Relaxed structures from a DFT study of interstitial H next to interstitial N in SiC (P63mc); 4H polytype

They can include metastable forms, forms that only their symmetry keeps from distorting, and reference structures, such as a clean host or a free molecule. Many lattices were held, and may come from another functional. Learned potentials proposed many of the starting structures, and made any amorphous part.

A supercell with the defect (48 C, 1 H, 1 N and 48 Si atoms), relaxed in r2SCAN:
98
Lattice="9.2337 5.3311 0 -9.2337 5.3311 0 0 5.3311 10.0772" pbc="T T T"
Si 1.547 2.675 0.002
Si -6.154 5.328 0.016
Si -3.075 5.326 0.004
Si 3.082 5.339 0.016
Si -4.612 7.999 0.003
Si -1.539 8 0
Si 4.616 7.991 0.004
C -1.414 2.73 1.762
C 1.574 2.674 1.887
C -6.142 5.323 1.904
C -3.067 5.328 1.898
C 3.091 5.341 1.909
C 0.028 5.36 1.878
C 6.17 5.354 1.881
C -4.599 7.997 1.889
C -1.537 8.01 1.894
C 1.547 8.011 1.884
C 4.643 7.989 1.891
C 0.004 10.666 1.894
Si 6.309 7.192 2.333
Si 0.043 1.791 2.496
Si -4.599 4.42 2.536
Si 4.627 4.436 2.534
Si -1.5 4.468 2.494
Si 1.553 4.451 2.523
Si -6.134 7.101 2.522
Si -3.07 7.106 2.525
Si 0.006 7.129 2.518
Si 3.075 7.118 2.536
Si -1.547 9.795 2.532
Si 1.542 9.778 2.526
H 4.958 6.419 3.711
N 6.684 7.406 3.964
C 1.53 4.436 4.415
C -1.48 4.515 4.395
C -6.152 7.057 4.414
C -3.092 7.083 4.419
C -0.039 7.136 4.412
C 2.931 7.099 4.438
C -4.697 9.649 4.437
C 4.611 9.726 4.437
C -1.582 9.789 4.434
C 1.511 9.771 4.419
C 0.095 12.453 4.394
C 5.57 6.77 4.546
Si -3.07 5.303 5.036
Si 0.02 5.376 5.035
Si -7.646 7.991 5.036
Si -1.569 7.992 5.042
Si 7.868 8.094 4.963
Si 3.058 10.637 5.044
Si -0.019 10.687 5.032
Si 3.04 5.31 5.054
Si -4.645 7.918 5.052
Si 1.46 8.008 5.05
Si 4.391 8 5.162
Si -3.187 10.464 5.16
C 0 5.332 6.922
C -4.628 7.97 6.942
C -1.551 7.991 6.931
C 1.519 7.998 6.936
C -6.167 10.656 6.94
C -0.009 10.672 6.916
C 3.063 10.653 6.934
C 6.151 10.651 6.922
C -1.568 13.311 6.855
C 1.539 13.327 6.924
C 4.562 8.003 7.005
C -3.099 10.613 7.003
Si -1.542 6.211 7.549
Si -0.005 8.897 7.542
Si 6.14 8.879 7.541
Si -1.553 11.541 7.543
Si -0.01 14.212 7.537
Si 1.53 6.222 7.569
Si -3.092 8.849 7.596
Si -6.16 8.879 7.567
Si 3.041 8.896 7.604
Si -4.638 11.54 7.591
Si 4.606 11.533 7.564
Si 1.533 11.555 7.556
C -1.532 6.224 9.438
C 0.031 8.914 9.413
C 6.162 8.883 9.44
C -1.54 11.558 9.446
C -0.005 14.216 9.438
C 1.541 6.223 9.464
C -6.152 8.888 9.458
C -3.075 8.873 9.47
C 3.075 8.897 9.48
C -4.62 11.548 9.475
C 4.618 11.545 9.456
C 1.548 11.563 9.451
Si -1.487 8.02 10.01
Si -0.001 5.331 10.073
Si 0.012 10.678 10.065
Si 6.163 10.659 10.065
Si 1.541 13.335 10.072

A supercell with the defect (48 C, 1 H, 1 N and 48 Si atoms), relaxed in HSE06:
98
Lattice="9.2337 5.3311 0 -9.2337 5.3311 0 0 5.3311 10.0772" pbc="T T T"
Si 1.546 2.675 0.002
Si -6.154 5.328 0.015
Si -3.075 5.326 0.004
Si 3.082 5.339 0.016
Si -4.612 7.999 0.002
Si -1.539 8 0
Si 4.616 7.991 0.003
C -1.414 2.73 1.762
C 1.574 2.674 1.887
C -6.142 5.323 1.905
C -3.067 5.328 1.899
C 3.092 5.341 1.909
C 0.028 5.359 1.879
C 6.17 5.354 1.881
C -4.599 7.998 1.889
C -1.537 8.01 1.895
C 1.547 8.011 1.884
C 4.643 7.989 1.891
C 0.004 10.666 1.894
Si 6.308 7.192 2.333
Si 0.043 1.791 2.497
Si -4.599 4.42 2.536
Si 4.628 4.437 2.534
Si -1.501 4.467 2.495
Si 1.553 4.451 2.523
Si -6.134 7.102 2.522
Si -3.07 7.106 2.525
Si 0.007 7.129 2.518
Si 3.076 7.118 2.537
Si -1.547 9.795 2.532
Si 1.542 9.778 2.526
H 4.952 6.416 3.707
N 6.682 7.405 3.965
C 1.53 4.436 4.416
C -1.48 4.515 4.396
C -6.152 7.057 4.414
C -3.092 7.083 4.419
C -0.039 7.136 4.412
C 2.931 7.098 4.437
C -4.697 9.649 4.436
C 4.61 9.726 4.438
C -1.582 9.788 4.434
C 1.511 9.77 4.419
C 0.095 12.452 4.395
C 5.57 6.77 4.541
Si -3.07 5.303 5.035
Si 0.021 5.376 5.035
Si -7.646 7.991 5.036
Si -1.569 7.992 5.042
Si 7.867 8.093 4.962
Si 3.058 10.637 5.044
Si -0.019 10.686 5.032
Si 3.041 5.311 5.053
Si -4.645 7.918 5.052
Si 1.46 8.008 5.05
Si 4.391 7.999 5.161
Si -3.187 10.464 5.159
C 0 5.332 6.923
C -4.628 7.971 6.942
C -1.55 7.991 6.932
C 1.519 7.998 6.936
C -6.166 10.656 6.94
C -0.009 10.672 6.916
C 3.064 10.653 6.934
C 6.151 10.651 6.922
C -1.568 13.311 6.855
C 1.539 13.327 6.925
C 4.563 8.003 7.006
C -3.099 10.613 7.004
Si -1.542 6.211 7.549
Si -0.005 8.897 7.542
Si 6.14 8.88 7.542
Si -1.552 11.541 7.544
Si -0.011 14.212 7.537
Si 1.53 6.222 7.569
Si -3.092 8.849 7.596
Si -6.16 8.879 7.567
Si 3.041 8.896 7.604
Si -4.638 11.54 7.591
Si 4.607 11.533 7.564
Si 1.533 11.555 7.556
C -1.532 6.224 9.438
C 0.031 8.914 9.413
C 6.162 8.883 9.441
C -1.54 11.558 9.447
C -0.005 14.216 9.438
C 1.541 6.224 9.464
C -6.152 8.888 9.458
C -3.075 8.873 9.47
C 3.075 8.897 9.481
C -4.62 11.549 9.475
C 4.619 11.545 9.456
C 1.548 11.563 9.451
Si -1.487 8.02 10.009
Si -0.001 5.331 10.073
Si 0.012 10.678 10.065
Si 6.163 10.659 10.065
Si 1.541 13.335 10.072

A supercell with the defect (48 C, 1 H, 1 N and 48 Si atoms), relaxed in PBEsol:
98
Lattice="9.2337 5.3311 0 -9.2337 5.3311 0 0 5.3311 10.0772" pbc="T T T"
Si 1.546 2.675 0.003
Si -6.153 5.328 0.017
Si -3.075 5.326 0.005
Si 3.082 5.339 0.017
Si -4.611 7.999 0.002
Si -1.539 8 0.002
Si 4.615 7.99 0.004
C -1.409 2.733 1.761
C 1.575 2.674 1.888
C -6.141 5.323 1.905
C -3.067 5.328 1.899
C 3.091 5.341 1.91
C 0.028 5.36 1.88
C 6.168 5.353 1.881
C -4.598 7.998 1.889
C -1.537 8.011 1.896
C 1.548 8.011 1.884
C 4.642 7.988 1.891
C 0.004 10.666 1.894
Si 6.308 7.191 2.322
Si 0.042 1.79 2.498
Si -4.598 4.42 2.536
Si 4.628 4.437 2.534
Si -1.501 4.466 2.497
Si 1.553 4.45 2.524
Si -6.132 7.102 2.522
Si -3.069 7.106 2.525
Si 0.007 7.13 2.519
Si 3.076 7.118 2.537
Si -1.547 9.796 2.533
Si 1.543 9.778 2.527
H 4.937 6.41 3.687
N 6.683 7.402 3.965
C 1.529 4.436 4.416
C -1.48 4.516 4.396
C -6.152 7.054 4.413
C -3.092 7.083 4.419
C -0.042 7.138 4.411
C 2.927 7.097 4.436
C -4.7 9.647 4.435
C 4.612 9.725 4.436
C -1.581 9.79 4.433
C 1.511 9.77 4.419
C 0.097 12.452 4.395
C 5.566 6.769 4.534
Si -3.07 5.302 5.035
Si 0.023 5.378 5.036
Si -7.643 7.993 5.038
Si -1.571 7.994 5.042
Si 7.873 8.095 4.97
Si 3.058 10.635 5.044
Si -0.019 10.687 5.031
Si 3.042 5.312 5.054
Si -4.646 7.915 5.053
Si 1.457 8.009 5.052
Si 4.386 8.003 5.162
Si -3.186 10.458 5.16
C 0.001 5.332 6.923
C -4.628 7.971 6.942
C -1.55 7.992 6.932
C 1.52 7.997 6.936
C -6.166 10.657 6.94
C -0.008 10.673 6.915
C 3.064 10.653 6.934
C 6.151 10.652 6.922
C -1.568 13.311 6.857
C 1.539 13.328 6.925
C 4.564 8.003 7.008
C -3.098 10.615 7.006
Si -1.542 6.211 7.548
Si -0.005 8.898 7.541
Si 6.141 8.88 7.542
Si -1.551 11.542 7.545
Si -0.011 14.212 7.538
Si 1.53 6.222 7.57
Si -3.093 8.848 7.597
Si -6.16 8.88 7.567
Si 3.04 8.897 7.605
Si -4.637 11.541 7.591
Si 4.607 11.533 7.564
Si 1.533 11.555 7.556
C -1.532 6.224 9.439
C 0.033 8.916 9.412
C 6.163 8.883 9.44
C -1.539 11.558 9.447
C -0.005 14.216 9.438
C 1.542 6.223 9.465
C -6.152 8.889 9.458
C -3.075 8.872 9.472
C 3.076 8.897 9.482
C -4.62 11.549 9.476
C 4.618 11.545 9.456
C 1.549 11.563 9.451
Si -1.485 8.021 10.006
Si -0.001 5.331 10.074
Si 0.012 10.678 10.066
Si 6.163 10.659 10.064
Si 1.541 13.335 10.072

A supercell with the defect (48 C, 1 H, 1 N and 48 Si atoms), relaxed in RPBE:
98
Lattice="9.2337 5.3311 0 -9.2337 5.3311 0 0 5.3311 10.0772" pbc="T T T"
Si 1.546 2.675 0.003
Si -6.154 5.328 0.016
Si -3.075 5.326 0.004
Si 3.082 5.34 0.016
Si -4.611 7.999 0.002
Si -1.539 8 0.002
Si 4.615 7.99 0.003
C -1.409 2.733 1.76
C 1.575 2.674 1.888
C -6.141 5.323 1.905
C -3.067 5.328 1.899
C 3.091 5.341 1.909
C 0.028 5.36 1.88
C 6.168 5.353 1.88
C -4.598 7.998 1.889
C -1.537 8.011 1.895
C 1.548 8.011 1.884
C 4.641 7.989 1.89
C 0.003 10.666 1.894
Si 6.307 7.191 2.323
Si 0.042 1.79 2.498
Si -4.598 4.42 2.536
Si 4.628 4.437 2.534
Si -1.501 4.467 2.496
Si 1.553 4.451 2.523
Si -6.132 7.102 2.522
Si -3.069 7.106 2.525
Si 0.007 7.13 2.519
Si 3.076 7.118 2.537
Si -1.547 9.795 2.533
Si 1.543 9.778 2.526
H 4.945 6.413 3.693
N 6.684 7.404 3.966
C 1.529 4.435 4.415
C -1.48 4.517 4.396
C -6.152 7.054 4.413
C -3.092 7.083 4.419
C -0.042 7.138 4.411
C 2.926 7.097 4.435
C -4.7 9.645 4.434
C 4.612 9.726 4.436
C -1.581 9.79 4.433
C 1.51 9.771 4.419
C 0.097 12.451 4.395
C 5.562 6.766 4.539
Si -3.07 5.302 5.035
Si 0.023 5.378 5.036
Si -7.643 7.992 5.038
Si -1.571 7.993 5.042
Si 7.874 8.096 4.971
Si 3.058 10.635 5.044
Si -0.02 10.687 5.031
Si 3.042 5.312 5.053
Si -4.646 7.915 5.053
Si 1.457 8.01 5.052
Si 4.384 8.003 5.163
Si -3.187 10.456 5.161
C 0.001 5.332 6.923
C -4.628 7.971 6.942
C -1.55 7.992 6.932
C 1.52 7.997 6.937
C -6.165 10.657 6.94
C -0.009 10.673 6.915
C 3.064 10.653 6.934
C 6.151 10.652 6.922
C -1.567 13.311 6.858
C 1.539 13.328 6.925
C 4.565 8.004 7.008
C -3.097 10.615 7.006
Si -1.542 6.211 7.548
Si -0.005 8.898 7.541
Si 6.142 8.88 7.543
Si -1.551 11.543 7.545
Si -0.011 14.212 7.538
Si 1.53 6.222 7.57
Si -3.093 8.848 7.597
Si -6.16 8.88 7.567
Si 3.041 8.897 7.605
Si -4.637 11.541 7.591
Si 4.607 11.533 7.564
Si 1.533 11.555 7.556
C -1.532 6.224 9.438
C 0.033 8.916 9.412
C 6.163 8.883 9.44
C -1.539 11.559 9.447
C -0.005 14.216 9.438
C 1.542 6.224 9.465
C -6.152 8.889 9.457
C -3.075 8.873 9.471
C 3.076 8.898 9.482
C -4.62 11.549 9.476
C 4.619 11.545 9.455
C 1.548 11.563 9.45
Si -1.486 8.021 10.005
Si -0.001 5.331 10.074
Si 0.012 10.678 10.066
Si 6.163 10.658 10.064
Si 1.541 13.335 10.072
